Relaxed structures from a DFT study of the etch step (*N)2(*NH)SiF + HCOOH(g) → (*N)2SiF(OCHO)···*NH2 (HCOOH adding across the Si-N back bond (to *NH)) on β-Si3N4(0001) with 6.0 NH2 and 6.0 NH per nm²

They can include metastable forms and reference structures, such as a clean host or a free molecule. Learned potentials proposed many of the starting structures, and made any amorphous part.

A slab (CFH45N68O2Si45), relaxed in r2SCAN+rVV10 with the first 60 atoms held:
162
Lattice="13.1581 0 0 -6.5791 11.3953 0 0 0 25" pbc="T T F"
H 10.907 0.976 6
H 6.859 1.361 6
H 1.971 1.461 6
H 4.328 4.775 6
H 0.28 5.159 6
H 8.55 5.26 6
H -2.251 8.573 6
H 6.859 8.958 6
H 1.971 9.058 6
H 4.546 1.866 6.36
H -0.657 2.727 6.36
H 9.269 3.005 6.359
H -2.033 5.664 6.36
H 5.922 6.525 6.36
H 2.689 6.803 6.359
H 4.546 9.463 6.36
H -0.657 10.323 6.36
H -3.89 10.602 6.359
N 8.772 0 7.197
Si 10.487 0.212 7.197
Si 7.731 1.379 7.197
Si 1.52 2.207 7.197
N -0.203 2.392 7.197
N 4.609 2.426 7.197
N 8.752 2.779 7.197
N 2.193 3.798 7.197
Si 3.908 4.011 7.197
Si 1.152 5.177 7.197
Si 8.099 6.006 7.197
N -1.97 6.225 7.197
N 6.376 6.191 7.197
N 2.173 6.577 7.197
N -4.386 7.597 7.197
Si -2.672 7.809 7.197
Si 7.731 8.975 7.197
Si 1.52 9.804 7.197
N -0.203 9.989 7.197
N 4.609 10.023 7.197
N -4.406 10.375 7.197
N 4.386 0 8.649
N 10.985 1.02 8.649
N 1.97 1.372 8.649
N 6.783 1.406 8.649
Si 5.059 1.591 8.649
Si -1.152 2.42 8.649
Si 9.251 3.586 8.649
N -2.193 3.799 8.649
N 4.406 4.818 8.649
N 0.203 5.205 8.649
N 8.549 5.171 8.649
Si -1.52 5.389 8.649
Si 5.427 6.218 8.649
Si 2.672 7.384 8.649
N 4.386 7.597 8.649
N -2.173 8.617 8.649
N 1.97 8.969 8.649
N 6.782 9.003 8.649
Si 5.059 9.188 8.649
Si -1.152 10.017 8.649
Si -3.908 11.183 8.649
N 8.775 0.001 10.132
Si 10.495 0.2 10.103
Si 7.738 1.387 10.101
Si 1.509 2.215 10.089
N -0.219 2.392 10.097
N 4.619 2.414 10.097
N 8.762 2.79 10.096
N 2.193 3.803 10.121
Si 3.914 4.001 10.102
Si 1.159 5.193 10.102
Si 8.084 6.008 10.1
N -1.961 6.211 10.095
N 6.359 6.187 10.096
N 2.18 6.593 10.096
N -4.386 7.596 10.124
Si -2.666 7.797 10.102
Si 7.737 8.983 10.102
Si 1.506 9.805 10.103
N -0.219 9.991 10.096
N 4.619 10.01 10.097
N -4.401 10.387 10.095
N 1.967 1.385 11.533
N 10.992 1.004 11.563
N 6.795 1.41 11.556
Si 5.074 1.584 11.556
Si -1.159 2.408 11.56
Si 9.249 3.608 11.55
N 4.406 4.8 11.558
N 0.219 5.215 11.556
N 8.538 5.18 11.553
Si -1.499 5.392 11.56
Si 5.415 6.205 11.56
Si 2.665 7.402 11.56
N -2.175 8.604 11.553
N 1.955 8.977 11.557
N 6.794 8.998 11.551
Si 5.079 9.181 11.558
Si -1.167 10.004 11.557
Si -3.917 11.194 11.556
N 4.382 0 11.654
N -2.188 3.799 11.664
N 4.384 7.596 11.654
N 4.565 2.459 12.937
N 8.73 2.732 12.925
N 6.42 6.205 12.942
N -2.014 6.267 12.933
N 2.158 6.533 12.941
N -0.158 10.005 12.935
N 4.576 10.056 12.939
N -4.449 10.34 12.928
Si 10.471 0.217 13.019
Si 7.719 1.356 13.02
Si 1.542 2.227 12.966
N -0.152 2.41 12.958
Si 3.893 4.031 13.025
Si 1.138 5.168 13.032
Si 8.117 6.012 13.015
Si -2.686 7.838 13.024
Si 7.714 8.962 13.024
Si 1.535 9.796 13.026
N 2.188 3.798 13.16
N -4.388 7.6 13.175
N 2.189 11.391 13.185
H -0.425 3.168 13.589
H -2.39 5.634 13.635
H 2.899 6.51 13.641
H 6.086 6.888 13.623
H 4.211 9.422 13.648
H -0.531 10.628 13.648
H 4.293 1.831 13.684
H 9.381 2.866 13.687
H -3.836 10.472 13.725
F 2.056 1.389 14.237
N 6.744 1.315 14.445
H 11.635 1.774 14.397
N 4.312 4.921 14.436
N 0.156 5.069 14.427
N 8.664 5.176 14.435
N -2.241 8.717 14.44
N 6.721 8.861 14.434
N 2.094 8.979 14.437
N 10.963 1.02 14.496
H 6.145 2.101 14.649
H 8.214 4.296 14.64
H 5.278 5.155 14.602
H -0.528 5.772 14.648
H 1.772 8.039 14.615
H -1.257 8.853 14.622
H 6.141 9.663 14.631
H 10.196 1.322 15.083
H 0.438 4.511 15.219
H 7.195 0.964 15.277
H 3.825 4.658 15.281
H 8.674 5.762 15.259
H -2.735 8.446 15.278
H 7.248 8.625 15.265
H 2.124 9.533 15.28
H 12.099 0.421 15.589
O 12.878 0.223 16.219
O -0.045 2.466 16.202
C 0.32 1.356 16.525
H 1.218 1.174 17.135

A slab (CFH45N68O2Si45), relaxed in r2SCAN+rVV10 with the first 60 atoms held:
162
Lattice="13.1581 0 0 -6.5791 11.3953 0 0 0 25" pbc="T T F"
H 10.907 0.976 6
H 6.859 1.361 6
H 1.971 1.461 6
H 4.328 4.775 6
H 0.28 5.159 6
H 8.55 5.26 6
H -2.251 8.573 6
H 6.859 8.958 6
H 1.971 9.058 6
H 4.546 1.866 6.36
H -0.657 2.727 6.36
H 9.269 3.005 6.359
H -2.033 5.664 6.36
H 5.922 6.525 6.36
H 2.689 6.803 6.359
H 4.546 9.463 6.36
H -0.657 10.323 6.36
H -3.89 10.602 6.359
N 8.772 0 7.197
Si 10.487 0.212 7.197
Si 7.731 1.379 7.197
Si 1.52 2.207 7.197
N -0.203 2.392 7.197
N 4.609 2.426 7.197
N 8.752 2.779 7.197
N 2.193 3.798 7.197
Si 3.908 4.011 7.197
Si 1.152 5.177 7.197
Si 8.099 6.006 7.197
N -1.97 6.225 7.197
N 6.376 6.191 7.197
N 2.173 6.577 7.197
N -4.386 7.597 7.197
Si -2.672 7.809 7.197
Si 7.731 8.975 7.197
Si 1.52 9.804 7.197
N -0.203 9.989 7.197
N 4.609 10.023 7.197
N -4.406 10.375 7.197
N 4.386 0 8.649
N 10.985 1.02 8.649
N 1.97 1.372 8.649
N 6.783 1.406 8.649
Si 5.059 1.591 8.649
Si -1.152 2.42 8.649
Si 9.251 3.586 8.649
N -2.193 3.799 8.649
N 4.406 4.818 8.649
N 0.203 5.205 8.649
N 8.549 5.171 8.649
Si -1.52 5.389 8.649
Si 5.427 6.218 8.649
Si 2.672 7.384 8.649
N 4.386 7.597 8.649
N -2.173 8.617 8.649
N 1.97 8.969 8.649
N 6.782 9.003 8.649
Si 5.059 9.188 8.649
Si -1.152 10.017 8.649
Si -3.908 11.183 8.649
N 8.772 0.001 10.13
Si 10.493 0.2 10.102
Si 7.739 1.391 10.102
Si 1.507 2.216 10.084
N -0.219 2.39 10.099
N 4.616 2.414 10.096
N 8.763 2.793 10.097
N 2.192 3.803 10.122
Si 3.914 4.002 10.101
Si 1.158 5.194 10.103
Si 8.085 6.005 10.103
N -1.961 6.21 10.096
N 6.359 6.188 10.096
N 2.18 6.593 10.096
N 8.771 7.595 10.127
Si -2.666 7.796 10.102
Si 7.736 8.983 10.103
Si 1.506 9.806 10.102
N -0.22 9.99 10.095
N 4.617 10.01 10.095
N -4.402 10.388 10.094
N 1.971 1.386 11.53
N 10.989 1.001 11.559
N 6.793 1.417 11.555
Si 5.074 1.585 11.553
Si -1.161 2.401 11.565
Si 9.25 3.603 11.56
N 4.408 4.802 11.557
N 0.218 5.216 11.557
N 8.536 5.176 11.557
Si -1.501 5.389 11.562
Si 5.416 6.207 11.559
Si 2.665 7.402 11.559
N -2.176 8.604 11.553
N 1.951 8.976 11.556
N 6.792 9.01 11.554
Si 5.074 9.183 11.558
Si -1.166 10.004 11.556
Si -3.914 11.193 11.555
N 4.384 0.001 11.652
N -2.185 3.795 11.663
N 4.384 7.596 11.651
Si 1.545 2.247 12.943
N 4.559 2.459 12.932
N 8.75 2.726 12.938
N 6.42 6.21 12.942
N -2.016 6.264 12.935
N 2.161 6.533 12.941
N -0.161 10.01 12.937
N 4.562 10.051 12.938
N -4.437 10.344 12.935
Si 10.469 0.224 13.021
Si 7.722 1.363 13.018
N -0.145 2.387 12.961
Si 3.898 4.035 13.024
Si 1.133 5.173 13.033
Si 8.118 6.012 13.02
Si -2.688 7.835 13.022
Si 7.715 8.968 13.024
Si 1.533 9.802 13.022
N 2.191 3.805 13.16
N 8.766 7.605 13.178
N 2.185 11.393 13.181
H 9.503 2.679 13.625
H -0.468 3.092 13.627
H -2.411 5.633 13.63
H 2.904 6.507 13.639
H 6.081 6.887 13.625
H 4.172 9.417 13.633
H -0.519 10.657 13.636
H 4.327 1.836 13.696
H -3.753 10.392 13.686
F 2.054 1.398 14.237
N 10.895 1.134 14.427
N 6.728 1.312 14.436
N 4.318 4.917 14.44
N 0.152 5.068 14.429
N 8.685 5.184 14.427
N -2.248 8.727 14.434
N 6.719 8.886 14.434
N 2.09 8.978 14.434
H 11.876 1.325 14.569
H 6.163 2.127 14.631
H 8.378 4.233 14.569
H 5.287 5.139 14.61
H -0.53 5.777 14.641
H 1.764 8.035 14.593
H -1.264 8.888 14.595
H 6.096 9.663 14.601
H 0.5 4.583 15.243
H 10.467 0.796 15.278
H 7.231 1.027 15.266
H 3.829 4.646 15.282
H 8.637 5.721 15.281
H -2.709 8.419 15.279
H 7.234 8.661 15.275
H 2.06 9.526 15.282
H 1.102 0.834 15.534
O 0.572 0.605 16.331
O 0.537 2.844 16.616
C 0.25 1.728 16.964
H -0.332 1.499 17.869

A slab (CFH45N68O2Si45), relaxed in r2SCAN+rVV10 with the first 60 atoms held:
162
Lattice="13.1581 0 0 -6.5791 11.3953 0 0 0 25" pbc="T T F"
H 10.907 0.976 6
H 6.859 1.361 6
H 1.971 1.461 6
H 4.328 4.775 6
H 0.28 5.159 6
H 8.55 5.26 6
H -2.251 8.573 6
H 6.859 8.958 6
H 1.971 9.058 6
H 4.546 1.866 6.36
H -0.657 2.727 6.36
H 9.269 3.005 6.359
H -2.033 5.664 6.36
H 5.922 6.525 6.36
H 2.689 6.803 6.359
H 4.546 9.463 6.36
H -0.657 10.323 6.36
H -3.89 10.602 6.359
N 8.772 0 7.197
Si 10.487 0.212 7.197
Si 7.731 1.379 7.197
Si 1.52 2.207 7.197
N -0.203 2.392 7.197
N 4.609 2.426 7.197
N 8.752 2.779 7.197
N 2.193 3.798 7.197
Si 3.908 4.011 7.197
Si 1.152 5.177 7.197
Si 8.099 6.006 7.197
N -1.97 6.225 7.197
N 6.376 6.191 7.197
N 2.173 6.577 7.197
N -4.386 7.597 7.197
Si -2.672 7.809 7.197
Si 7.731 8.975 7.197
Si 1.52 9.804 7.197
N -0.203 9.989 7.197
N 4.609 10.023 7.197
N -4.406 10.375 7.197
N 4.386 0 8.649
N 10.985 1.02 8.649
N 1.97 1.372 8.649
N 6.783 1.406 8.649
Si 5.059 1.591 8.649
Si -1.152 2.42 8.649
Si 9.251 3.586 8.649
N -2.193 3.799 8.649
N 4.406 4.818 8.649
N 0.203 5.205 8.649
N 8.549 5.171 8.649
Si -1.52 5.389 8.649
Si 5.427 6.218 8.649
Si 2.672 7.384 8.649
N 4.386 7.597 8.649
N -2.173 8.617 8.649
N 1.97 8.969 8.649
N 6.782 9.003 8.649
Si 5.059 9.188 8.649
Si -1.152 10.017 8.649
Si -3.908 11.183 8.649
N 8.773 0.001 10.129
Si 10.493 0.2 10.102
Si 7.74 1.391 10.102
Si 1.507 2.216 10.084
N -0.218 2.39 10.099
N 4.616 2.415 10.096
N 8.763 2.793 10.096
N 2.192 3.803 10.123
Si 3.914 4.002 10.102
Si 1.157 5.194 10.103
Si 8.085 6.005 10.103
N -1.96 6.21 10.097
N 6.359 6.188 10.096
N 2.18 6.593 10.096
N 8.772 7.595 10.127
Si -2.666 7.796 10.102
Si 7.736 8.983 10.103
Si 1.506 9.805 10.102
N -0.22 9.99 10.095
N 4.617 10.01 10.095
N -4.402 10.388 10.094
N 1.972 1.386 11.529
N 10.989 1.001 11.559
N 6.793 1.416 11.554
Si 5.075 1.585 11.553
Si -1.161 2.401 11.564
Si 9.25 3.603 11.56
N 4.407 4.802 11.557
N 0.218 5.215 11.558
N 8.536 5.176 11.557
Si -1.501 5.389 11.563
Si 5.416 6.208 11.559
Si 2.664 7.402 11.559
N -2.175 8.604 11.553
N 1.952 8.976 11.556
N 6.792 9.01 11.554
Si 5.074 9.184 11.558
Si -1.166 10.004 11.556
Si -3.913 11.192 11.555
N 4.384 0 11.653
N -2.185 3.795 11.664
N 4.384 7.597 11.652
Si 1.547 2.245 12.943
N 4.561 2.46 12.931
N 8.747 2.727 12.938
N 6.421 6.21 12.942
N -2.014 6.264 12.937
N 2.159 6.533 12.941
N -0.16 10.011 12.937
N 4.563 10.053 12.939
N -4.437 10.344 12.937
Si 10.47 0.226 13.023
Si 7.722 1.363 13.017
N -0.143 2.384 12.958
Si 3.899 4.035 13.024
Si 1.134 5.172 13.035
Si 8.119 6.012 13.02
Si -2.687 7.835 13.022
Si 7.715 8.966 13.024
Si 1.534 9.802 13.022
N 2.192 3.804 13.162
N -4.391 7.604 13.176
N 2.186 11.393 13.182
H 9.502 2.678 13.621
H -0.468 3.08 13.631
H -2.417 5.633 13.629
H 2.899 6.512 13.641
H 6.083 6.887 13.626
H 4.171 9.419 13.633
H -0.518 10.66 13.635
H 4.33 1.837 13.695
H -3.742 10.38 13.679
F 2.066 1.396 14.232
N 10.888 1.145 14.423
N 6.727 1.311 14.436
N 4.32 4.916 14.44
N 0.161 5.07 14.436
N 8.687 5.185 14.427
N -2.25 8.734 14.432
N 6.717 8.885 14.432
N 2.09 8.978 14.434
H 11.853 1.393 14.575
H 6.165 2.127 14.632
H 8.381 4.233 14.568
H 5.289 5.14 14.608
H 1.761 8.038 14.597
H -1.267 8.897 14.591
H 6.088 9.662 14.583
H -0.54 5.758 14.651
H 0.467 4.532 15.232
H 10.436 0.858 15.278
H 7.228 1.022 15.265
H 3.832 4.649 15.282
H 8.633 5.722 15.281
H -2.712 8.429 15.278
H 7.238 8.695 15.278
H 2.066 9.529 15.281
H 1.144 0.607 15.445
O 0.694 0.318 16.271
O 0.217 2.519 16.455
C 0.18 1.388 16.869
H -0.301 1.098 17.815

A slab (CFH45N68O2Si45), relaxed in r2SCAN+rVV10 with the first 60 atoms held:
162
Lattice="13.1581 0 0 -6.5791 11.3953 0 0 0 25" pbc="T T F"
H 10.907 0.976 6
H 6.859 1.361 6
H 1.971 1.461 6
H 4.328 4.775 6
H 0.28 5.159 6
H 8.55 5.26 6
H -2.251 8.573 6
H 6.859 8.958 6
H 1.971 9.058 6
H 4.546 1.866 6.36
H -0.657 2.727 6.36
H 9.269 3.005 6.359
H -2.033 5.664 6.36
H 5.922 6.525 6.36
H 2.689 6.803 6.359
H 4.546 9.463 6.36
H -0.657 10.323 6.36
H -3.89 10.602 6.359
N 8.772 0 7.197
Si 10.487 0.212 7.197
Si 7.731 1.379 7.197
Si 1.52 2.207 7.197
N -0.203 2.392 7.197
N 4.609 2.426 7.197
N 8.752 2.779 7.197
N 2.193 3.798 7.197
Si 3.908 4.011 7.197
Si 1.152 5.177 7.197
Si 8.099 6.006 7.197
N -1.97 6.225 7.197
N 6.376 6.191 7.197
N 2.173 6.577 7.197
N -4.386 7.597 7.197
Si -2.672 7.809 7.197
Si 7.731 8.975 7.197
Si 1.52 9.804 7.197
N -0.203 9.989 7.197
N 4.609 10.023 7.197
N -4.406 10.375 7.197
N 4.386 0 8.649
N 10.985 1.02 8.649
N 1.97 1.372 8.649
N 6.783 1.406 8.649
Si 5.059 1.591 8.649
Si -1.152 2.42 8.649
Si 9.251 3.586 8.649
N -2.193 3.799 8.649
N 4.406 4.818 8.649
N 0.203 5.205 8.649
N 8.549 5.171 8.649
Si -1.52 5.389 8.649
Si 5.427 6.218 8.649
Si 2.672 7.384 8.649
N 4.386 7.597 8.649
N -2.173 8.617 8.649
N 1.97 8.969 8.649
N 6.782 9.003 8.649
Si 5.059 9.188 8.649
Si -1.152 10.017 8.649
Si -3.908 11.183 8.649
Si 10.492 0.192 10.095
Si 7.742 1.377 10.095
Si 1.518 2.197 10.134
N -0.215 2.397 10.095
N 4.622 2.42 10.093
N 8.769 2.781 10.096
N 2.195 3.791 10.115
Si 3.91 4.002 10.096
Si 1.165 5.178 10.094
Si 8.086 6.013 10.097
N -1.955 6.217 10.094
N 6.361 6.188 10.092
N 2.173 6.59 10.094
N -4.384 7.597 10.112
Si -2.667 7.804 10.103
Si 7.739 8.987 10.099
Si 1.498 9.801 10.102
N -0.226 9.992 10.099
N 4.62 10.01 10.096
N -4.404 10.399 10.111
N 2.199 11.387 10.12
N 6.806 1.385 11.543
Si 5.091 1.598 11.55
Si -1.196 2.413 11.5
Si 9.242 3.607 11.547
N 4.386 4.828 11.536
N 0.222 5.172 11.549
N 8.538 5.176 11.547
N 6.784 8.959 11.536
N 10.99 0.999 11.56
N 1.916 1.396 11.618
N -2.191 3.806 11.646
Si -1.493 5.399 11.55
Si 5.413 6.211 11.55
Si 2.661 7.399 11.556
N -2.188 8.611 11.554
N 1.945 8.97 11.555
Si 5.079 9.175 11.553
Si -1.185 10.016 11.56
Si -3.934 11.217 11.588
N 4.376 0.023 11.659
N 4.378 7.597 11.652
N 4.697 2.537 12.922
N 8.74 2.725 12.921
N 6.41 6.178 12.942
N -1.994 6.272 12.923
N 2.154 6.534 12.942
N -0.171 10.007 12.94
N 4.59 10.054 12.937
N -4.473 10.305 12.93
Si 10.451 0.196 13.013
Si 7.719 1.36 13.013
N -0.199 2.401 12.992
Si 3.915 4.048 13.005
Si 1.163 5.154 13.009
Si 8.108 6.001 13.009
Si -2.695 7.831 13.031
Si 7.698 8.928 13.011
Si 1.522 9.794 13.019
N 2.209 3.785 13.141
N 8.763 7.58 13.131
N 2.177 11.388 13.148
Si 1.624 2.178 13.213
H -0.385 3.293 13.495
H -0.744 1.754 13.628
H 2.9 6.507 13.637
H 6.07 6.849 13.632
H -0.526 10.648 13.647
H 4.45 1.915 13.681
H -2.299 5.643 13.659
H 4.255 9.418 13.658
H 9.151 3.102 13.764
H -4.267 10.742 13.816
F 2.692 1.209 13.994
N 11.072 0.985 14.424
N 4.279 4.944 14.434
N 0.13 5.02 14.379
N 8.637 5.173 14.448
N 6.729 8.825 14.437
N 2.093 8.991 14.432
N 6.778 1.318 14.46
N -2.204 8.497 14.536
H 5.24 5.163 14.647
H -0.477 5.786 14.625
H 1.771 8.055 14.627
H -1.238 8.792 14.582
H 6.199 2.109 14.697
H 6.263 9.681 14.705
H 8.022 4.454 14.804
H -2.79 9.215 14.936
H 11.69 0.451 15.024
H 10.48 1.595 14.966
O 1.068 2.423 15.119
H 0.517 4.536 15.177
H 8.873 5.814 15.196
H 7.278 8.508 15.226
H 7.252 0.946 15.271
H 3.761 4.659 15.253
H 2.132 9.556 15.268
O 0.518 0.293 15.573
C 0.759 1.453 15.899
H 0.706 1.752 16.965

A slab (CFH45N68O2Si45), relaxed in r2SCAN+rVV10 with the first 60 atoms held:
162
Lattice="13.1581 0 0 -6.5791 11.3953 0 0 0 25" pbc="T T F"
H 10.907 0.976 6
H 6.859 1.361 6
H 1.971 1.461 6
H 4.328 4.775 6
H 0.28 5.159 6
H 8.55 5.26 6
H -2.251 8.573 6
H 6.859 8.958 6
H 1.971 9.058 6
H 4.546 1.866 6.36
H -0.657 2.727 6.36
H 9.269 3.005 6.359
H -2.033 5.664 6.36
H 5.922 6.525 6.36
H 2.689 6.803 6.359
H 4.546 9.463 6.36
H -0.657 10.323 6.36
H -3.89 10.602 6.359
N 8.772 0 7.197
Si 10.487 0.212 7.197
Si 7.731 1.379 7.197
Si 1.52 2.207 7.197
N -0.203 2.392 7.197
N 4.609 2.426 7.197
N 8.752 2.779 7.197
N 2.193 3.798 7.197
Si 3.908 4.011 7.197
Si 1.152 5.177 7.197
Si 8.099 6.006 7.197
N -1.97 6.225 7.197
N 6.376 6.191 7.197
N 2.173 6.577 7.197
N -4.386 7.597 7.197
Si -2.672 7.809 7.197
Si 7.731 8.975 7.197
Si 1.52 9.804 7.197
N -0.203 9.989 7.197
N 4.609 10.023 7.197
N -4.406 10.375 7.197
N 4.386 0 8.649
N 10.985 1.02 8.649
N 1.97 1.372 8.649
N 6.783 1.406 8.649
Si 5.059 1.591 8.649
Si -1.152 2.42 8.649
Si 9.251 3.586 8.649
N -2.193 3.799 8.649
N 4.406 4.818 8.649
N 0.203 5.205 8.649
N 8.549 5.171 8.649
Si -1.52 5.389 8.649
Si 5.427 6.218 8.649
Si 2.672 7.384 8.649
N 4.386 7.597 8.649
N -2.173 8.617 8.649
N 1.97 8.969 8.649
N 6.782 9.003 8.649
Si 5.059 9.188 8.649
Si -1.152 10.017 8.649
Si -3.908 11.183 8.649
N 8.773 0.001 10.13
Si 10.494 0.2 10.103
Si 7.739 1.391 10.102
Si 1.507 2.216 10.084
N -0.219 2.39 10.099
N 4.616 2.414 10.096
N 8.762 2.793 10.096
N 2.192 3.803 10.121
Si 3.914 4.002 10.103
Si 1.158 5.194 10.101
Si 8.085 6.005 10.103
N -1.962 6.211 10.095
N 6.36 6.187 10.096
N 2.18 6.594 10.096
N -4.386 7.595 10.127
Si -2.666 7.797 10.102
Si 7.737 8.983 10.102
Si 1.506 9.806 10.102
N -0.219 9.99 10.095
N 4.618 10.01 10.095
N -4.401 10.388 10.094
N 1.971 1.384 11.53
N 10.99 1.001 11.56
N 6.795 1.417 11.556
Si 5.076 1.585 11.554
Si -1.164 2.403 11.563
Si 9.248 3.604 11.559
N 4.408 4.8 11.559
N 0.214 5.218 11.555
N 8.535 5.177 11.557
Si -1.505 5.389 11.56
Si 5.417 6.205 11.56
Si 2.668 7.404 11.558
N 4.387 7.596 11.649
N -2.173 8.602 11.555
N 1.953 8.976 11.556
N 6.794 9.009 11.554
Si 5.077 9.183 11.557
Si -1.165 10.003 11.557
Si -3.912 11.192 11.555
N 4.385 0 11.652
N -2.187 3.797 11.659
Si 1.541 2.25 12.937
N 4.56 2.458 12.933
N 8.751 2.727 12.939
N 6.419 6.206 12.944
N -2.014 6.26 12.938
N 2.17 6.533 12.94
N -0.157 10.011 12.937
N 4.564 10.05 12.937
N -4.436 10.343 12.933
Si 10.475 0.224 13.025
Si 7.724 1.364 13.019
N -0.148 2.399 12.955
Si 3.9 4.034 13.03
Si 1.138 5.175 13.021
Si 8.117 6.011 13.022
Si -2.686 7.833 13.024
Si 7.717 8.968 13.024
Si 1.537 9.804 13.023
N 2.191 3.806 13.148
N 8.769 0 13.184
N -4.39 7.603 13.179
H 9.504 2.685 13.625
H -0.468 3.102 13.624
H -2.42 5.629 13.629
H 2.919 6.49 13.63
H 6.077 6.877 13.631
H 4.168 9.416 13.629
H -0.517 10.657 13.636
H 4.339 1.837 13.702
H -3.769 10.411 13.696
F 2.026 1.412 14.251
N 10.907 1.127 14.433
N 6.73 1.313 14.438
N 0.159 5.071 14.435
N 8.686 5.184 14.429
N -2.242 8.723 14.436
N 6.718 8.884 14.432
N 2.097 8.979 14.432
N 4.296 4.907 14.454
H 11.884 1.317 14.597
H 6.17 2.13 14.636
H 8.372 4.235 14.572
H 5.26 5.131 14.646
H -0.505 5.814 14.596
H 1.788 8.031 14.586
H -1.258 8.886 14.595
H 6.083 9.654 14.585
H 10.45 0.824 15.282
H 7.231 1.022 15.266
H 3.783 4.633 15.282
H 0.694 4.858 15.269
H 8.631 5.723 15.281
H -2.704 8.418 15.281
H 7.226 8.666 15.278
H 2.073 9.521 15.283
H 1.446 1.716 15.818
O 1.026 1.801 16.704
O 2.05 3.812 16.732
C 1.353 2.967 17.239
H 0.893 3.071 18.233

A slab (CFH45N68O2Si45), relaxed in r2SCAN+rVV10 with the first 60 atoms held:
162
Lattice="13.1581 0 0 -6.5791 11.3953 0 0 0 25" pbc="T T F"
H 10.907 0.976 6
H 6.859 1.361 6
H 1.971 1.461 6
H 4.328 4.775 6
H 0.28 5.159 6
H 8.55 5.26 6
H -2.251 8.573 6
H 6.859 8.958 6
H 1.971 9.058 6
H 4.546 1.866 6.36
H -0.657 2.727 6.36
H 9.269 3.005 6.359
H -2.033 5.664 6.36
H 5.922 6.525 6.36
H 2.689 6.803 6.359
H 4.546 9.463 6.36
H -0.657 10.323 6.36
H -3.89 10.602 6.359
N 8.772 0 7.197
Si 10.487 0.212 7.197
Si 7.731 1.379 7.197
Si 1.52 2.207 7.197
N -0.203 2.392 7.197
N 4.609 2.426 7.197
N 8.752 2.779 7.197
N 2.193 3.798 7.197
Si 3.908 4.011 7.197
Si 1.152 5.177 7.197
Si 8.099 6.006 7.197
N -1.97 6.225 7.197
N 6.376 6.191 7.197
N 2.173 6.577 7.197
N -4.386 7.597 7.197
Si -2.672 7.809 7.197
Si 7.731 8.975 7.197
Si 1.52 9.804 7.197
N -0.203 9.989 7.197
N 4.609 10.023 7.197
N -4.406 10.375 7.197
N 4.386 0 8.649
N 10.985 1.02 8.649
N 1.97 1.372 8.649
N 6.783 1.406 8.649
Si 5.059 1.591 8.649
Si -1.152 2.42 8.649
Si 9.251 3.586 8.649
N -2.193 3.799 8.649
N 4.406 4.818 8.649
N 0.203 5.205 8.649
N 8.549 5.171 8.649
Si -1.52 5.389 8.649
Si 5.427 6.218 8.649
Si 2.672 7.384 8.649
N 4.386 7.597 8.649
N -2.173 8.617 8.649
N 1.97 8.969 8.649
N 6.782 9.003 8.649
Si 5.059 9.188 8.649
Si -1.152 10.017 8.649
Si -3.908 11.183 8.649
N 8.771 0 10.128
Si 10.491 0.199 10.102
Si 7.738 1.39 10.102
Si 1.511 2.217 10.088
N -0.216 2.393 10.097
N 4.616 2.414 10.096
N 8.761 2.792 10.095
N 2.192 3.806 10.123
Si 3.915 4.002 10.104
Si 1.158 5.194 10.101
Si 8.085 6.006 10.102
N -1.962 6.21 10.095
N 6.361 6.186 10.095
N 2.178 6.595 10.096
N -4.384 7.595 10.127
Si -2.664 7.798 10.103
Si 7.739 8.984 10.102
Si 1.504 9.805 10.102
N -0.22 9.988 10.096
N 4.619 10.011 10.094
N -4.399 10.388 10.095
N 1.976 1.392 11.533
N 10.984 1.002 11.556
N 6.794 1.418 11.556
Si 5.074 1.585 11.556
Si -1.164 2.399 11.555
Si 9.245 3.602 11.557
N 4.41 4.799 11.56
N 0.211 5.222 11.564
N 8.536 5.177 11.556
Si -1.513 5.385 11.558
Si 5.418 6.204 11.559
Si 2.676 7.408 11.554
N 4.392 7.599 11.644
N -2.166 8.597 11.559
N 1.955 8.976 11.556
N 6.798 9.004 11.552
Si 5.082 9.185 11.556
Si -1.164 10.003 11.56
Si -3.914 11.197 11.556
N 4.385 -0.001 11.653
N -2.189 3.793 11.659
N -0.142 2.382 12.935
N 4.562 2.457 12.937
N 8.748 2.729 12.939
N -2.03 6.244 12.945
N 6.418 6.206 12.944
N 2.196 6.528 12.937
N -0.152 10.013 12.938
N 4.574 10.055 12.935
N -4.441 10.344 12.929
Si 10.482 0.227 13.026
Si 7.723 1.364 13.02
Si 1.548 2.232 12.966
Si 3.903 4.032 13.034
Si 1.163 5.175 13.005
Si 8.113 6.011 13.02
Si -2.687 7.833 13.027
Si 7.718 8.968 13.025
Si 1.543 9.808 13.022
N 8.774 0.004 13.181
N 2.19 3.804 13.153
N 8.768 7.601 13.178
H 9.502 2.692 13.623
H -2.507 5.617 13.597
H 2.965 6.464 13.606
H 6.075 6.876 13.632
H 4.186 9.423 13.634
H -0.511 10.662 13.636
H 4.31 1.834 13.695
H -0.564 2.887 13.703
H -3.818 10.465 13.72
F 2.043 1.406 14.251
N 10.91 1.125 14.438
N 6.731 1.306 14.437
N 8.691 5.182 14.423
H -0.58 5.881 14.376
N -2.231 8.711 14.437
N 6.722 8.88 14.433
N 2.112 8.983 14.426
N 4.295 4.915 14.452
N 0.211 5.247 14.486
H 6.149 2.107 14.635
H 8.371 4.236 14.571
H 5.259 5.132 14.649
H 1.831 8.025 14.568
H -1.249 8.89 14.59
H 6.099 9.657 14.601
H 11.88 1.245 14.692
H 0.822 5.61 15.216
H 10.361 0.9 15.255
H 7.223 1.011 15.269
H 3.774 4.647 15.28
H 8.648 5.722 15.276
H -2.691 8.42 15.288
H 7.229 8.642 15.275
H 2.088 9.514 15.285
H 0.058 3.926 15.396
O 0.135 3.076 15.988
C 1.303 3.095 16.597
O 2.106 4.003 16.565
H 1.472 2.168 17.166
